Relaxed structures from a DFT study of randomly placed H atoms on N sites in TiN (Fm-3m); 2.9 per 100 lattice sites, or 6% of the N sites

They can include metastable forms, forms that only their symmetry keeps from distorting, and reference structures, such as a clean host or a free molecule. Many lattices were held, and may come from another functional. Learned potentials proposed many of the starting structures, and made any amorphous part.

A periodic cell (6 H, 98 N and 104 Ti atoms), relaxed in PBEsol with the lattice free:
208
Lattice="6.3153 -8.42 6.3077 -10.5227 -6.3116 0.0019 4.2146 -6.3178 -10.5208" pbc="T T T"
Ti -2.102 -10.521 -8.488
N -4.202 -14.732 -8.424
Ti -4.207 -12.609 -8.409
N -2.106 -12.625 -8.405
Ti -0.004 -12.617 -8.402
N -4.195 -10.514 -8.417
N -0.005 -10.521 -8.414
Ti 2.101 -10.523 -8.426
N -2.106 -8.424 -8.412
Ti -0.006 -8.426 -8.407
N 2.109 -8.424 -8.417
Ti 4.216 -8.43 -8.418
Ti 2.119 -6.324 -8.408
N 4.218 -6.318 -8.409
Ti 0.012 -14.725 -6.361
Ti 2.11 -4.213 -6.375
Ti -2.087 -16.832 -6.318
N 0.013 -16.831 -6.304
Ti -4.195 -14.722 -6.32
N -2.091 -14.74 -6.302
N 2.107 -14.743 -6.3
Ti -2.09 -12.697 -6.313
N -4.196 -12.621 -6.307
N 0.004 -12.633 -6.305
Ti 2.092 -12.649 -6.309
N 4.208 -12.634 -6.307
Ti 6.319 -12.628 -6.325
N -6.328 -10.523 -6.3
Ti -4.286 -10.528 -6.332
H -2.099 -10.52 -6.311
Ti 0.077 -10.538 -6.321
N 2.117 -10.525 -6.315
Ti 4.206 -10.529 -6.316
N 6.314 -10.521 -6.326
N -4.195 -8.428 -6.314
N 0.002 -8.428 -6.308
Ti 2.096 -8.4 -6.326
N 4.209 -8.421 -6.31
Ti -2.086 -8.341 -6.322
Ti 0.008 -6.318 -6.31
N 2.108 -6.306 -6.302
Ti 4.216 -6.321 -6.309
Ti -0.002 -21.031 -4.206
Ti 2.118 -19.013 -4.2
N 0.012 -18.942 -4.215
Ti -0.062 -16.901 -4.208
N -2.096 -16.829 -4.206
H 2.112 -16.837 -4.216
Ti 4.292 -16.85 -4.2
N 6.332 -16.836 -4.216
N -4.21 -14.738 -4.207
Ti -2.172 -14.713 -4.207
H 0.008 -14.735 -4.209
Ti 2.175 -14.679 -4.21
N 4.216 -14.743 -4.214
Ti 6.307 -14.726 -4.208
N 8.414 -14.738 -4.213
Ti -4.202 -12.624 -4.195
N -2.104 -12.622 -4.221
Ti -0.01 -12.551 -4.206
N 2.104 -12.632 -4.216
Ti 4.214 -12.636 -4.202
N 6.322 -12.633 -4.212
Ti 8.429 -12.633 -4.217
Ti -6.235 -10.52 -4.186
N -4.193 -10.514 -4.22
N -0.011 -10.511 -4.215
Ti 2.102 -10.531 -4.197
N 4.223 -10.528 -4.208
Ti 6.343 -10.538 -4.219
N -6.317 -8.422 -4.218
Ti -4.216 -8.403 -4.198
N -2.108 -8.429 -4.221
Ti -0.006 -8.415 -4.207
N 2.114 -8.432 -4.211
Ti 4.224 -8.41 -4.199
Ti 2.101 -6.384 -4.198
N -4.197 -6.308 -4.22
Ti -2.098 -6.326 -4.202
N 0.002 -6.318 -4.212
N 4.212 -6.31 -4.219
Ti -0.073 -4.212 -4.199
H 2.107 -4.211 -4.206
Ti -2.108 -10.531 -4.138
Ti 2.101 -12.638 -2.18
Ti 4.204 -6.312 -2.182
Ti 0.021 -18.934 -2.113
Ti -2.088 -16.83 -2.099
N 0.01 -16.831 -2.119
Ti 2.11 -16.842 -2.059
Ti -4.204 -14.734 -2.092
N -2.094 -14.734 -2.112
Ti 0.018 -14.725 -2.055
N 2.108 -14.739 -2.114
Ti 4.195 -14.748 -2.114
N 6.315 -14.738 -2.102
N -4.209 -12.631 -2.1
Ti -2.093 -12.636 -2.132
N 0.007 -12.636 -2.108
N 4.2 -12.631 -2.101
Ti 6.305 -12.626 -2.106
N 8.423 -12.63 -2.116
N -6.32 -10.53 -2.105
Ti -4.226 -10.529 -2.094
N -2.103 -10.524 -2.095
Ti 0.018 -10.546 -2.109
N 2.113 -10.531 -2.096
Ti 4.211 -10.514 -2.106
N 6.319 -10.524 -2.106
N -8.413 -8.424 -2.111
Ti -6.314 -8.439 -2.114
N -4.208 -8.421 -2.103
Ti -2.103 -8.412 -2.115
N 0.006 -8.422 -2.106
Ti 2.11 -8.417 -2.096
N 4.212 -8.411 -2.102
N -6.317 -6.318 -2.105
Ti -4.214 -6.315 -2.119
N -2.099 -6.313 -2.105
Ti 0.016 -6.303 -2.119
N 2.112 -6.316 -2.106
Ti -2.093 -4.211 -2.103
N 0.012 -4.21 -2.11
Ti 0.01 -2.116 -2.114
Ti 2.112 -4.217 -2.034
N -2.103 -16.85 0.006
Ti 0.003 -16.833 -0.024
Ti -2.101 -14.753 -0.015
Ti 2.102 -14.802 -0.013
N -4.208 -14.727 -0.001
N 0.006 -14.728 -0.003
N 4.209 -14.717 -0.005
Ti -4.138 -12.621 -0.005
N -2.101 -12.63 -0.002
Ti -0.064 -12.622 -0.008
H 2.1 -12.627 -0.003
Ti 4.296 -12.632 -0.014
N 6.336 -12.63 0.004
Ti -6.309 -10.464 -0.015
N -4.21 -10.529 0.009
Ti -2.105 -10.51 -0.008
N 0.003 -10.528 -0.001
Ti 2.103 -10.454 0.001
N 4.207 -10.545 -0.006
Ti 6.317 -10.519 0.005
Ti 4.217 -8.498 -0.005
Ti -8.425 -8.426 -0.016
N -6.312 -8.411 0.001
Ti -4.205 -8.436 -0.006
N -2.1 -8.415 0.004
Ti 0.005 -8.438 -0.003
N 2.115 -8.408 0
N -8.418 -6.322 0.002
Ti -6.301 -6.304 0.014
N -4.198 -6.323 0.001
Ti -2.102 -6.312 0.001
N -0.01 -6.322 -0.003
Ti 2.032 -6.318 -0.012
H 4.216 -6.31 0.002
N -6.318 -4.209 -0.012
Ti -4.216 -4.213 0.013
N -2.103 -4.211 -0.004
Ti 0.011 -4.206 -0.01
N 2.114 -4.215 0.009
Ti -2.108 -2.108 0.006
N -0.008 -2.094 -0.004
Ti -2.1 -16.771 2.11
Ti -4.218 -14.74 2.094
N -2.102 -14.726 2.095
Ti 0.016 -14.739 2.1
N -4.212 -12.636 2.097
Ti -2.099 -12.632 2.126
N 0.009 -12.635 2.1
N 4.195 -12.631 2.092
N -6.314 -10.522 2.096
Ti -4.216 -10.533 2.122
N -2.103 -10.529 2.098
Ti 0.009 -10.531 2.112
N 2.115 -10.531 2.09
Ti 4.223 -10.514 2.099
N 6.321 -10.527 2.1
Ti -6.314 -8.418 2.119
N -4.208 -8.415 2.102
Ti -2.101 -8.418 2.124
N 0.006 -8.419 2.103
Ti 2.107 -8.423 2.101
N 4.207 -8.412 2.095
N -2.103 -6.313 2.111
Ti 0.017 -6.304 2.11
N 2.115 -6.323 2.092
N 0.003 -4.209 2.098
Ti 2.112 -4.221 2.102
Ti 2.109 -12.634 2.162
Ti 4.205 -6.312 2.167
N -4.202 -14.735 4.202
Ti -2.105 -14.732 4.204
Ti -4.202 -12.614 4.198
N -2.102 -12.624 4.222
Ti -0.003 -12.617 4.198
N 2.107 -12.631 4.214
Ti -2.101 -10.521 4.162
N -0.006 -10.519 4.213
Ti 2.091 -10.526 4.184
N 4.211 -10.528 4.204
Ti -0.011 -8.424 4.204
N 2.105 -8.419 4.203
Ti 4.222 -8.424 4.195
N 4.213 -6.31 4.216

A periodic cell (6 H, 98 N and 104 Ti atoms), relaxed in PBEsol with the lattice free:
208
Lattice="-10.5177 0.0006 -6.3084 -4.215 8.4181 8.4235 4.2141 8.4175 -8.4235" pbc="T T T"
N -6.318 8.43 -12.625
Ti -4.274 8.419 -12.638
N -8.397 4.21 -10.51
N -6.305 6.305 -10.517
Ti -4.185 6.308 -10.535
N -8.403 8.426 -10.524
Ti -6.302 8.403 -10.517
N -4.203 8.42 -10.527
Ti -2.097 8.419 -10.461
N 0.006 8.418 -10.529
Ti -8.42 10.527 -10.453
N -6.312 10.519 -10.538
Ti -4.201 10.529 -10.512
Ti -6.3 10.526 -8.494
Ti -8.48 4.206 -8.413
H -6.305 4.213 -8.418
N -8.403 6.307 -8.412
N -4.21 6.308 -8.426
Ti -2.106 6.32 -8.427
Ti -6.308 6.382 -8.42
Ti -8.414 8.408 -8.417
N -6.308 8.428 -8.412
Ti -4.212 8.406 -8.422
N -2.1 8.419 -8.414
Ti 0.018 8.421 -8.424
N 2.12 8.425 -8.414
N -8.408 10.514 -8.406
N -4.201 10.515 -8.412
Ti -2.092 10.526 -8.439
Ti -8.407 12.562 -8.402
N -6.314 12.633 -8.418
Ti -6.317 12.695 -6.377
N -10.517 2.103 -6.303
Ti -8.41 2.096 -6.307
N -6.312 2.1 -6.311
Ti -10.515 4.209 -6.303
N -8.41 4.209 -6.321
N -4.206 4.212 -6.323
Ti -2.108 4.202 -6.313
Ti -8.408 6.321 -6.309
N -6.306 6.298 -6.319
Ti -4.21 6.32 -6.311
N -2.103 6.308 -6.314
Ti 0.002 6.327 -6.307
N 2.11 6.305 -6.315
Ti -6.314 8.341 -6.315
Ti -10.509 8.413 -6.309
N -8.41 8.428 -6.315
N -4.206 8.424 -6.318
Ti -2.095 8.408 -6.316
N 0.011 8.426 -6.317
Ti 2.107 8.355 -6.315
N -10.514 10.523 -6.309
Ti -8.459 10.536 -6.302
H -6.309 10.528 -6.312
Ti -4.164 10.53 -6.308
N -2.108 10.522 -6.314
Ti -0.055 10.522 -6.313
H 2.104 10.524 -6.317
Ti -10.495 12.633 -6.319
N -8.405 12.629 -6.31
N -4.219 12.622 -6.31
Ti -2.113 12.64 -6.322
N -10.509 14.735 -6.314
N -6.32 14.739 -6.311
Ti -6.305 4.206 -6.247
Ti -8.399 14.723 -6.224
Ti -10.444 2.114 -4.205
N -8.399 2.094 -4.201
N -4.217 2.095 -4.203
Ti -6.308 2.171 -4.21
N -10.53 4.199 -4.191
Ti -8.428 4.202 -4.221
N -6.317 4.217 -4.202
Ti -4.204 4.188 -4.225
N -2.094 4.21 -4.208
Ti 0.028 4.21 -4.218
Ti -10.519 6.296 -4.195
N -8.415 6.316 -4.21
Ti -6.306 6.336 -4.207
N -4.204 6.313 -4.208
Ti -2.094 6.317 -4.208
N 0 6.314 -4.208
Ti 2.093 6.325 -4.205
N -10.515 8.411 -4.197
Ti -8.403 8.433 -4.213
N -6.311 8.415 -4.209
Ti -4.217 8.438 -4.214
N -2.104 8.417 -4.214
Ti 0.015 8.418 -4.214
Ti -10.502 10.517 -4.187
N -8.406 10.526 -4.207
N -4.217 10.528 -4.213
Ti -2.115 10.518 -4.195
N -0.005 10.522 -4.216
N -10.507 12.633 -4.205
Ti -8.447 12.621 -4.214
Ti -4.18 12.623 -4.212
N -2.107 12.628 -4.211
Ti 0.022 12.629 -4.212
N 2.104 12.627 -4.208
H -6.312 12.685 -4.204
Ti -10.507 14.743 -4.206
N -8.405 14.734 -4.192
Ti -6.307 14.742 -4.202
N -4.212 14.733 -4.206
Ti -6.313 10.448 -4.143
Ti -10.522 12.626 -2.154
N -6.318 2.096 -2.115
Ti -4.22 2.1 -2.096
N -2.104 2.108 -2.109
Ti 0.012 2.09 -2.096
Ti -10.539 4.215 -2.084
N -8.419 4.208 -2.098
Ti -6.298 4.195 -2.094
N -4.199 4.208 -2.106
Ti -2.112 4.22 -2.086
N -0.006 4.205 -2.107
N -10.524 6.32 -2.093
Ti -8.427 6.306 -2.108
N -6.319 6.31 -2.1
Ti -4.211 6.314 -2.104
N -2.099 6.317 -2.1
Ti 0.013 6.313 -2.112
Ti -10.534 8.429 -2.096
N -8.418 8.419 -2.1
Ti -6.303 8.42 -2.101
N -4.207 8.419 -2.103
Ti -2.113 8.416 -2.105
N -0.001 8.423 -2.107
N -10.517 10.528 -2.087
Ti -8.414 10.531 -2.116
N -6.316 10.526 -2.101
Ti -4.22 10.526 -2.121
N -2.105 10.52 -2.097
Ti 0.005 10.54 -2.12
N -8.421 12.627 -2.099
N -4.211 12.628 -2.107
Ti -2.108 12.622 -2.102
N 0.005 12.636 -2.108
N -6.308 14.737 -2.109
Ti -4.224 14.734 -2.119
N -2.11 14.728 -2.105
Ti -0.052 14.728 -2.103
Ti -6.316 12.638 -2.045
Ti -2.114 2.103 -0.062
N -4.211 2.104 0.007
Ti -8.439 4.202 0.022
N -6.317 4.21 -0.001
Ti -4.194 4.204 0.013
N -2.096 4.201 0.008
H -12.63 6.317 0.008
Ti -10.45 6.311 0.004
N -8.409 6.316 0.008
Ti -6.313 6.313 0.005
N -4.22 6.312 0.005
Ti -2.117 6.302 0.003
N -0.001 6.311 0.001
N -10.529 8.404 0.002
Ti -8.422 8.433 0.02
N -6.313 8.411 0
Ti -4.197 8.422 0.006
N -2.097 8.414 0.002
Ti -12.633 8.491 0.018
Ti -10.517 10.449 0.01
N -12.616 10.537 0.006
N -8.425 10.531 0
Ti -6.317 10.512 -0.003
N -4.207 10.522 -0.001
Ti -2.113 10.521 0.005
Ti -8.361 12.627 0.006
N -6.314 12.629 0.003
Ti -4.204 12.624 -0.007
N -2.097 12.633 0.006
N -4.208 14.731 0.001
Ti -2.1 14.746 0.002
Ti -10.528 8.415 2.042
N -4.215 4.201 2.115
Ti -2.111 4.264 2.099
Ti -8.452 6.298 2.132
N -6.322 6.32 2.107
Ti -4.201 6.298 2.117
N -2.1 6.317 2.105
Ti -14.724 8.419 2.108
N -12.628 8.413 2.113
N -8.424 8.417 2.116
Ti -6.32 8.421 2.106
N -4.22 8.413 2.11
Ti -2.119 8.431 2.112
Ti -8.432 10.528 2.117
N -6.32 10.523 2.107
Ti -4.205 10.522 2.116
N -2.094 10.526 2.103
N -4.216 12.632 2.104
Ti -2.116 12.621 2.12
Ti -6.321 6.314 4.211
N -4.21 6.313 4.219
Ti -2.105 6.307 4.153
H -10.526 8.369 4.221
Ti -8.363 8.421 4.21
N -6.311 8.417 4.22
Ti -4.201 8.413 4.211
N -2.112 8.411 4.22
Ti -6.332 10.523 4.212
N -4.214 10.521 4.22
Ti -2.108 10.514 4.202
Ti -6.322 8.414 6.336
N -4.214 8.408 6.316

A periodic cell (6 H, 98 N and 104 Ti atoms), relaxed in PBEsol with the lattice free:
208
Lattice="-0.0018 -8.4188 8.4173 -4.2138 8.4283 8.4277 -12.6029 -2.0989 -2.096" pbc="T T T"
N -12.606 -2.096 0.007
Ti -10.5 -2.104 0.006
N -8.403 -2.097 0.003
Ti -6.31 -2.104 0.016
N -10.507 0.003 0.007
N -6.305 -0.002 0.011
Ti -4.201 0.009 0.009
N -2.097 -0.001 0.012
N -12.603 -4.207 2.119
Ti -10.511 -4.206 2.113
N -8.409 -4.209 2.111
Ti -6.295 -4.196 2.113
Ti -12.622 -2.108 2.118
N -10.504 -2.1 2.113
Ti -8.387 -2.103 2.102
N -6.295 -2.092 2.119
Ti -4.204 -2.103 2.056
N -2.111 -2.107 2.109
Ti -0.013 -2.099 2.118
N -12.606 0.003 2.112
Ti -10.512 0.009 2.113
N -8.411 0.009 2.11
Ti -6.295 0.017 2.128
N -4.203 0.008 2.118
Ti -2.116 0.002 2.123
Ti -12.621 2.12 2.122
N -10.505 2.112 2.113
N -6.298 2.106 2.115
N -2.112 2.106 2.109
H -12.607 -6.301 4.217
Ti -10.447 -6.311 4.214
N -8.397 -6.312 4.216
Ti -6.298 -6.298 4.221
Ti -4.199 -4.284 4.208
N -10.513 -4.208 4.215
Ti -8.405 -4.201 4.227
N -6.3 -4.198 4.205
N -2.102 -4.197 4.217
Ti -12.618 -4.144 4.222
N -12.605 -2.091 4.225
Ti -10.504 -2.107 4.218
N -8.408 -2.093 4.217
Ti -6.367 -2.102 4.226
Ti -2.035 -2.111 4.221
H -4.209 -2.048 4.214
Ti -12.624 0.016 4.227
N -10.506 0.004 4.219
Ti -8.394 0.005 4.212
N -6.294 0.007 4.222
Ti -4.206 0.008 4.213
N -2.121 -0.001 4.209
Ti -14.711 2.106 4.215
N -12.608 2.113 4.217
Ti -10.515 2.111 4.222
N -8.411 2.112 4.218
Ti -6.367 2.119 4.215
H -4.207 2.06 4.217
Ti -2.04 2.115 4.211
N -14.717 4.223 4.227
Ti -12.614 4.215 4.225
N -10.504 4.218 4.224
N -2.118 4.205 4.211
Ti -6.292 -4.207 6.241
N -12.609 -8.405 6.31
Ti -10.503 -8.408 6.319
N -8.4 -8.412 6.318
N -10.513 -6.309 6.313
Ti -8.421 -6.304 6.329
N -6.308 -6.304 6.325
Ti -4.19 -6.306 6.32
N -2.093 -6.304 6.319
N -12.615 -4.205 6.32
Ti -10.503 -4.21 6.313
N -8.398 -4.205 6.327
N -4.215 -4.206 6.324
Ti -2.187 -4.21 6.303
Ti -12.606 -2.106 6.326
N -10.505 -2.099 6.319
Ti -8.403 -2.1 6.338
N -6.301 -2.1 6.315
N -2.114 -2.107 6.31
Ti -14.699 0.01 6.316
N -12.612 0.004 6.33
Ti -10.519 0.011 6.327
N -8.409 0.007 6.327
Ti -6.295 0.004 6.312
N -4.205 0.006 6.313
Ti -2.12 -0.003 6.301
N -14.718 2.116 6.328
Ti -12.611 2.115 6.317
N -10.505 2.115 6.325
Ti -8.401 2.112 6.327
N -6.303 2.111 6.317
N -2.12 2.104 6.31
Ti -14.704 4.219 6.33
N -12.615 4.221 6.326
Ti -10.523 4.221 6.329
N -8.41 4.219 6.325
Ti -6.303 4.213 6.307
N -4.206 4.217 6.317
N -14.717 6.329 6.331
N -10.511 6.327 6.33
N -6.311 6.326 6.329
Ti -12.604 -6.308 6.382
Ti -4.201 -2.106 6.396
Ti -4.209 2.115 6.377
Ti -12.614 -8.411 8.411
Ti -8.412 -8.402 8.424
Ti -6.309 -6.376 8.422
N -12.615 -6.304 8.433
Ti -10.497 -6.312 8.415
N -8.4 -6.301 8.424
N -4.208 -6.31 8.416
Ti -2.105 -6.31 8.416
Ti -12.604 -4.204 8.418
N -10.508 -4.201 8.427
Ti -8.46 -4.199 8.426
H -6.304 -4.204 8.424
Ti -4.153 -4.199 8.433
N -2.102 -4.205 8.415
Ti -14.73 -2.084 8.431
N -12.612 -2.095 8.429
Ti -10.495 -2.09 8.422
N -8.396 -2.104 8.433
N -4.217 -2.099 8.428
Ti -2.111 -2.097 8.406
Ti -6.315 -2.044 8.353
N -14.718 0.016 8.432
Ti -12.616 0.014 8.436
N -10.506 0.014 8.428
Ti -8.402 -0.012 8.445
N -6.312 0.005 8.426
Ti -4.216 -0.01 8.429
N -2.11 0.003 8.416
Ti -14.701 2.116 8.445
N -12.611 2.114 8.427
Ti -10.521 2.118 8.428
N -8.419 2.109 8.431
Ti -6.316 2.104 8.423
N -4.205 2.106 8.432
N -14.721 4.222 8.436
Ti -12.612 4.218 8.431
N -10.51 4.223 8.438
Ti -8.412 4.226 8.444
N -6.313 4.212 8.427
Ti -4.215 4.217 8.414
N -8.418 6.331 8.425
Ti -6.31 6.32 8.423
N -4.207 6.328 8.428
Ti -8.388 -6.294 10.522
Ti -4.212 -6.294 10.457
Ti -14.722 -4.215 10.539
N -12.611 -4.196 10.529
Ti -10.492 -4.205 10.537
N -8.392 -4.196 10.522
N -4.218 -4.201 10.526
Ti -2.135 -4.217 10.535
N -14.715 -2.096 10.537
Ti -12.617 -2.083 10.538
N -10.508 -2.096 10.534
Ti -8.444 -2.098 10.536
H -6.307 -2.094 10.528
Ti -4.179 -2.108 10.522
N -2.112 -2.1 10.521
Ti -14.727 0.021 10.54
N -12.61 0.012 10.535
Ti -10.489 0.009 10.526
N -8.397 0.007 10.538
N -4.224 -0.002 10.532
Ti -6.312 0.071 10.486
N -14.724 2.121 10.547
Ti -12.626 2.112 10.532
N -10.515 2.119 10.538
Ti -8.407 2.108 10.537
N -6.309 2.117 10.533
N -8.417 4.219 10.54
N -4.212 4.216 10.523
Ti -6.3 -4.277 10.589
Ti -4.219 2.094 10.552
Ti -6.328 4.216 10.552
Ti -8.4 -4.184 12.619
N -6.306 -4.202 12.632
Ti -4.21 -4.12 12.626
Ti -14.721 -2.078 12.644
N -12.605 -2.099 12.64
Ti -10.491 -2.102 12.64
N -8.402 -2.087 12.636
N -4.222 -2.085 12.624
N -14.724 0.024 12.645
Ti -12.637 0.005 12.642
N -10.513 0.013 12.637
Ti -8.453 0.008 12.629
H -6.312 0.014 12.642
Ti -4.159 0.013 12.634
N -8.412 2.105 12.646
N -4.219 2.108 12.637
Ti -4.215 4.21 12.572
Ti -6.318 -2.15 12.704
Ti -6.305 2.194 12.651
Ti -16.814 -2.075 14.734
Ti -12.619 -2.088 14.743
Ti -8.409 -2.094 14.725
Ti -4.217 -2.104 14.72
Ti -10.504 0.018 14.741
N -8.411 0.014 14.738
N -4.223 0 14.732
Ti -4.217 2.046 14.728
Ti -6.324 0.028 14.804
